Relaxed structures: In0.3125Ga0.6875As0.125Sb0.875/In0.125Al0.875As0.375Sb0.625 on GaSb(001)

Each layer is strained to the substrate's lattice, and an alloy is one quasirandom cell.

A superlattice of the two layers (Al20As10Ga15In13Sb38), relaxed in r2SCAN:
96
Lattice="8.6394 0 0 0 8.6394 0 0 0 36.5788" pbc="T T T"
Ga 4.323 4.319 0.757
Ga 8.622 4.353 0.799
Ga 4.338 8.632 0.786
In 8.597 8.614 0.895
Sb 2.16 4.337 2.241
Sb 6.466 4.41 2.342
Sb 2.278 8.616 2.374
Sb 6.338 8.525 2.478
In 2.151 2.202 3.968
In 6.484 2.178 4
In 2.255 6.426 4.056
Ga 6.381 6.437 4.078
As 4.399 6.385 5.57
Sb 8.569 6.485 5.617
Sb 0.017 2.125 5.719
Sb 4.301 2.254 5.658
Ga 8.631 4.333 7.137
Ga 4.331 4.437 7.062
In 4.248 8.531 7.127
Ga 0.082 8.598 7.229
Sb 6.449 4.342 8.607
Sb 2.19 4.357 8.589
As 2.094 8.612 8.684
Sb 6.548 8.623 8.708
Ga 2.17 2.097 10.053
Ga 6.457 2.193 10.127
Ga 2.159 6.552 10.073
Ga 6.464 6.451 10.159
Sb 4.313 2.142 11.647
Sb 8.638 2.252 11.588
Sb 0.011 6.405 11.566
Sb 4.296 6.497 11.638
Ga 4.316 4.329 13.153
Ga 8.633 4.359 13.168
Ga 4.333 8.629 13.181
In 8.607 8.622 13.186
Sb 2.155 4.348 14.642
Sb 6.473 4.419 14.717
Sb 2.243 8.622 14.729
Sb 6.38 8.537 14.814
In 2.125 2.191 16.348
In 6.511 2.174 16.361
In 2.235 6.456 16.439
Ga 6.4 6.465 16.43
As 4.413 6.477 17.898
Sb 4.31 2.178 17.989
Sb 8.555 6.492 18.018
Sb 0.01 2.138 18.128
In 4.343 4.442 19.532
In 4.276 8.537 19.544
Al 8.63 4.344 19.566
Al 0.079 8.604 19.64
As 2.099 8.603 21.075
Sb 2.093 4.344 21.15
Sb 6.558 4.327 21.19
Sb 6.552 8.623 21.169
Al 2.153 2.015 22.505
Al 2.135 6.613 22.54
Al 6.482 2.15 22.687
Al 6.501 6.481 22.697
Sb 0.055 2.119 24.143
Sb 4.263 2.119 24.142
Sb 0.05 6.518 24.145
Sb 4.27 6.516 24.111
Al 0.139 4.334 25.605
Al 4.186 4.339 25.617
Al 0.017 8.622 25.712
Al 4.31 8.614 25.722
Sb 6.497 4.344 27.005
As 2.148 4.36 27.039
As 2.146 8.607 27.018
As 6.503 8.592 27.001
Al 2.126 2.151 28.233
Al 6.53 2.025 28.332
Al 2.142 6.504 28.393
Al 6.514 6.592 28.481
As 4.294 6.547 29.649
Sb 4.294 2.117 29.683
As 0.047 6.531 29.822
Sb 0.046 2.127 29.859
Al 0.022 4.449 31.2
In 4.313 4.431 31.176
Al 0.129 8.527 31.333
In 4.199 8.551 31.348
Sb 2.094 4.338 32.829
Sb 6.556 4.357 32.786
Sb 6.57 8.606 32.825
As 2.053 8.604 32.896
Al 2.126 2.063 34.264
Al 6.497 2.172 34.286
Al 6.481 6.469 34.348
Al 2.142 6.559 34.285
Sb 4.322 2.139 35.808
Sb 8.625 2.218 35.839
Sb 0.006 6.426 35.809
Sb 4.3 6.492 35.828
